Relaxed surfaces of Pt2BiP7F24 (R3m)

Miller indices refer to the conventional cell with roughly a = 11.7 Å, c = 14.8 Å. A slab's termination, or an adsorbate's site, needn't be the most stable one. Unless it was free, the lattice is the bulk crystal's, which may come from another functional.

A (0001) slab (3 Bi, 72 F, 21 P and 6 Pt atoms), relaxed in r2SCAN+rVV10 with the first 63 atoms held:
102
Lattice="11.3995 0 0 -5.6997 9.8722 0 0 0 31.2178" pbc="T T F"
F 2.883 1.665 11.695
F 8.516 1.665 11.695
F 5.7 6.543 11.695
F -1.765 4.21 12.049
F 1.765 4.21 12.049
F -2.936 6.238 12.049
F 2.936 6.238 12.049
F -1.171 9.296 12.049
F 1.171 9.296 12.049
F 0 1.698 12.358
F -4.229 9.023 12.358
F 4.229 9.023 12.358
P -1.878 5.497 12.907
P 1.878 5.497 12.907
P 0 8.75 12.907
Pt 0 6.581 13.361
P 5.7 3.291 13.575
F -2.804 4.963 14.036
F 2.804 4.963 14.036
F 0 9.819 14.036
F 4.524 2.612 14.35
F 6.875 2.612 14.35
F 5.7 4.648 14.35
F -1.183 2.651 14.587
F 1.183 2.651 14.587
F -3.995 7.522 14.587
F 3.995 7.522 14.587
F -2.813 9.571 14.587
F 2.813 9.571 14.587
P 0 2.111 15.443
P -3.871 8.817 15.443
P 3.871 8.817 15.443
Bi 0 6.581 16.112
Pt 0 0 16.171
F 0 3.252 16.514
F -2.883 8.246 16.514
F 2.883 8.246 16.514
F 3.935 0.92 16.867
F 7.465 0.92 16.867
F 2.764 2.948 16.867
F 8.636 2.948 16.867
F 4.529 6.005 16.867
F 6.871 6.005 16.867
F -1.471 5.732 17.177
F 1.471 5.732 17.177
F 0 8.28 17.177
P 3.822 2.206 17.726
P 7.578 2.206 17.726
P 5.7 5.459 17.726
Pt 5.7 3.291 18.18
P 0 0 18.394
F 2.896 1.672 18.854
F 8.504 1.672 18.854
F 5.7 6.529 18.854
F 0 1.357 19.169
F -4.524 9.194 19.169
F 4.524 9.194 19.169
F -1.704 4.232 19.405
F 1.704 4.232 19.405
F -2.887 6.28 19.405
F 2.887 6.28 19.405
F -1.183 9.232 19.405
F 1.183 9.232 19.405
F -1.169 2.761 7.281
F 1.169 2.761 7.281
F -3.893 7.48 7.281
F 3.893 7.48 7.281
F -2.725 9.504 7.281
F 2.725 9.504 7.281
P 0 2.182 8.128
P -3.81 8.781 8.128
P 3.81 8.781 8.128
Pt 0 0 8.542
F 0 3.212 9.288
F -2.918 8.266 9.288
F 2.918 8.266 9.288
F 4.011 0.967 9.745
F 7.388 0.967 9.745
F 2.843 2.99 9.745
F 8.556 2.99 9.745
F 4.532 5.915 9.745
F 6.868 5.915 9.745
P 3.878 2.239 10.646
P 7.521 2.239 10.646
P 5.7 5.394 10.646
Bi 0 0 11.314
Pt 5.7 3.291 11.344
P -1.825 5.528 20.269
P 1.825 5.528 20.269
P 0 8.689 20.269
Bi 5.7 3.291 20.997
Pt 0 6.581 20.957
F -2.815 4.956 21.333
F 2.815 4.956 21.333
F 0 9.832 21.333
F 4.216 2.434 22.019
F 7.183 2.434 22.019
F 5.7 5.003 22.019
P 0 6.581 23.195
F -1.178 5.901 23.94
F 1.178 5.901 23.94
F 0 7.942 23.94

A (01-15) slab (4 Bi, 96 F, 28 P and 8 Pt atoms), relaxed in r2SCAN+rVV10 with the first 80 atoms held:
136
Lattice="11.3995 0 0 5.6997 17.1448 0 0 0 29.6461" pbc="T T F"
F 1.183 0.554 11.533
F 10.217 0.554 11.533
F 2.883 6.465 11.81
F 8.516 6.465 11.81
F 11.399 14.949 11.764
Bi 11.399 4.755 11.892
P 9.521 10.484 11.896
P 13.278 10.484 11.896
Pt 11.399 11.652 12.027
F 11.399 6.684 12.437
F 8.587 14.866 12.363
F 14.212 14.866 12.363
P 11.399 0.277 12.507
F 4.529 4.414 12.779
F 6.871 4.414 12.779
F 7.404 12.9 12.939
F 15.395 12.9 12.939
F 8.595 10.288 13.129
F 14.204 10.288 13.129
F 11.399 1.673 13.214
F 1.471 4.239 13.153
F 9.929 4.239 13.153
P 5.7 8.554 13.157
P 7.528 14.382 13.397
P 15.271 14.382 13.397
F 5.7 10.074 13.52
F 2.764 1.48 13.639
F 8.636 1.48 13.639
P 5.7 4.132 13.757
Pt 5.7 15.6 13.799
F 4.524 8.121 14.092
F 6.875 8.121 14.092
F 9.634 16.678 14.209
F 13.165 16.678 14.209
F 10.217 8.225 14.308
F 12.582 8.225 14.308
F 5.7 5.475 14.539
F 8.516 14.136 14.585
F 14.283 14.136 14.585
P 3.822 1.01 14.671
P 7.578 1.01 14.671
Bi 11.399 12.425 14.667
Pt 5.7 2.178 14.802
F 2.887 5.391 15.138
F 8.512 5.391 15.138
F 11.399 14.355 15.212
P 11.399 7.947 15.281
F 4.529 12.084 15.554
F 6.871 12.084 15.554
F 1.704 3.425 15.713
F 9.695 3.425 15.713
F 2.896 0.814 15.904
F 8.504 0.814 15.904
F 9.929 11.91 15.928
F 12.87 11.91 15.928
P 5.7 16.225 15.932
F 11.399 9.343 15.988
P 1.828 4.908 16.172
P 9.571 4.908 16.172
F 11.399 0.6 16.295
F 8.636 9.15 16.413
F 14.163 9.15 16.413
P 5.7 11.802 16.531
Pt 11.399 6.126 16.574
F 6.875 15.792 16.867
F 15.924 15.792 16.867
F 3.935 7.204 16.983
F 7.465 7.204 16.983
F 10.217 15.895 17.083
F 12.582 15.895 17.083
F 5.7 13.145 17.314
Bi 5.7 2.951 17.441
F 2.817 4.661 17.359
F 8.583 4.661 17.359
P 3.822 8.68 17.446
P 7.578 8.68 17.446
Pt 5.7 9.849 17.577
F 8.512 13.062 17.912
F 14.287 13.062 17.912
F 5.7 4.88 17.987
F 10.231 6.27 7.25
F 12.568 6.27 7.25
F 2.971 3.268 8.124
F 8.429 3.268 8.124
P 11.399 5.951 8.224
F 1.81 1.324 8.705
F 9.589 1.324 8.705
F 4.525 9.864 8.656
F 6.874 9.864 8.656
F 11.399 7.267 9.049
P 1.892 2.812 9.146
P 9.507 2.812 9.146
Pt 11.399 3.975 9.235
F 2.848 7.183 9.565
F 8.551 7.183 9.565
P 5.7 9.698 9.667
F 10.23 13.901 9.998
F 12.569 13.901 9.998
F 4.02 5.247 10.14
F 7.379 5.247 10.14
F 5.7 11.141 10.247
F 2.789 2.653 10.401
F 8.61 2.653 10.401
P 3.882 6.72 10.644
P 7.518 6.72 10.644
F 8.453 10.958 10.865
F 14.346 10.958 10.865
Pt 5.7 7.931 11.019
P 11.399 13.61 10.982
F 9.621 9.011 11.416
F 13.178 9.011 11.416
P 11.399 15.598 18.063
F 9.642 11.077 18.532
F 13.157 11.077 18.532
F 4.211 2.394 18.644
F 7.189 2.394 18.644
P 11.399 6.731 18.719
F 2.895 8.469 18.671
F 8.504 8.469 18.671
F 11.399 16.987 18.777
P 9.56 12.574 18.964
P 13.239 12.574 18.964
F 11.399 8.245 19.068
Pt 11.399 13.767 19.313
F 10.222 6.275 19.618
F 12.577 6.275 19.618
F 8.558 12.375 20.147
F 14.241 12.375 20.147
Bi 5.7 10.653 20.267
F 5.7 12.479 21.077
F 4.223 9.913 21.384
F 7.177 9.913 21.384
P 11.399 14.4 21.459
F 11.399 15.918 21.786
F 10.221 13.961 22.367
F 12.578 13.961 22.367

A (10-14) slab (4 Bi, 96 F, 28 P and 8 Pt atoms), relaxed in r2SCAN+rVV10 with the first 82 atoms held:
136
Lattice="11.3995 0 0 0 14.0173 0 0 0 30.8561" pbc="T T F"
P 0 12.78 11.741
Bi 0 5.816 11.86
P 3.822 10.479 11.872
P 7.578 10.479 11.872
P 3.871 3.487 12.001
P 7.528 3.487 12.001
F 1.175 13.684 12.236
F 10.224 13.684 12.236
F 4.529 6.617 12.372
F 6.871 6.617 12.372
F 4.517 13.729 12.471
F 6.882 13.729 12.471
F 1.471 6.979 12.569
F 9.929 6.979 12.569
Pt 5.7 9.617 12.672
F 2.896 11.369 12.748
F 8.504 11.369 12.748
F 2.883 4.391 12.81
F 8.516 4.391 12.81
F 0 11.773 12.936
Pt 5.7 2.746 13.048
P 5.7 7.424 12.991
P 5.7 0.513 13.09
F 0 4.587 13.445
F 1.765 2.122 14.018
F 9.634 2.122 14.018
F 1.704 9.154 14.146
F 9.695 9.154 14.146
F 5.7 6.808 14.418
F 5.7 13.827 14.487
F 2.936 0.217 14.715
F 8.463 0.217 14.715
F 2.887 7.231 14.85
F 8.512 7.231 14.85
P 5.7 3.51 15.135
P 1.878 1.208 15.266
P 9.521 1.208 15.266
Bi 5.7 10.562 15.254
P 1.828 8.234 15.395
P 9.571 8.234 15.395
F 4.524 4.414 15.63
F 6.875 4.414 15.63
F 1.171 11.363 15.766
F 10.229 11.363 15.766
F 1.183 4.459 15.865
F 10.217 4.459 15.865
F 4.229 11.726 15.963
F 7.171 11.726 15.963
Pt 0 0.346 16.065
F 2.804 2.098 16.142
F 8.595 2.098 16.142
F 2.817 9.137 16.204
F 8.583 9.137 16.204
F 5.7 2.502 16.329
Pt 0 7.493 16.441
P 0 12.171 16.384
P 0 5.26 16.483
F 5.7 9.334 16.839
F 3.935 6.868 17.411
F 7.465 6.868 17.411
F 3.995 13.901 17.539
F 7.404 13.901 17.539
F 0 11.555 17.812
F 0 4.556 17.881
F 2.764 4.964 18.108
F 8.636 4.964 18.108
F 2.813 11.977 18.244
F 8.587 11.977 18.244
P 0 8.257 18.528
Bi 0 1.292 18.648
P 3.822 5.955 18.66
P 7.578 5.955 18.66
P 3.871 12.98 18.788
P 7.528 12.98 18.788
F 1.175 9.16 19.023
F 10.224 9.16 19.023
F 4.529 2.093 19.16
F 6.871 2.093 19.16
F 4.517 9.205 19.259
F 6.882 9.205 19.259
F 1.471 2.455 19.357
F 9.929 2.455 19.357
F 1.828 6.718 7.22
F 9.572 6.718 7.22
F 1.621 13.621 7.29
F 9.778 13.621 7.29
F 2.988 4.833 7.967
F 8.411 4.833 7.967
F 2.805 11.716 7.984
F 8.595 11.716 7.984
P 1.898 5.813 8.48
P 9.502 5.813 8.48
P 1.812 12.76 8.576
P 9.588 12.76 8.576
F 1.172 9.091 8.823
F 10.227 9.091 8.823
F 1.169 1.928 8.952
F 10.23 1.928 8.952
Pt 0 4.941 9.237
F 2.843 13.67 9.302
F 8.557 13.67 9.302
F 2.778 6.712 9.388
F 8.621 6.712 9.388
P 0 2.749 9.568
P 0 9.812 9.565
Pt 0 12.03 9.646
F 3.936 11.412 10.627
F 7.463 11.412 10.627
F 3.997 4.387 10.726
F 7.402 4.387 10.726
F 0 8.931 10.852
F 0 2.141 10.996
F 2.755 9.509 11.287
F 8.644 9.509 11.287
F 2.829 2.483 11.411
F 8.571 2.483 11.411
Pt 5.7 5.102 19.456
F 2.88 6.839 19.523
F 8.52 6.839 19.523
F 2.872 13.877 19.589
F 8.528 13.877 19.589
F 0 7.217 19.677
P 5.7 2.908 19.781
Pt 5.7 12.233 19.797
P 5.7 10.012 19.878
F 0 0.002 20.163
F 5.7 2.291 21.203
F 5.7 9.314 21.274
P 5.7 12.964 21.913
Bi 5.7 6.086 22.075
F 4.52 13.849 22.396
F 6.88 13.849 22.396
F 4.204 7.186 22.806
F 7.196 7.186 22.806
F 5.7 11.919 23.057
F 5.7 4.733 23.538
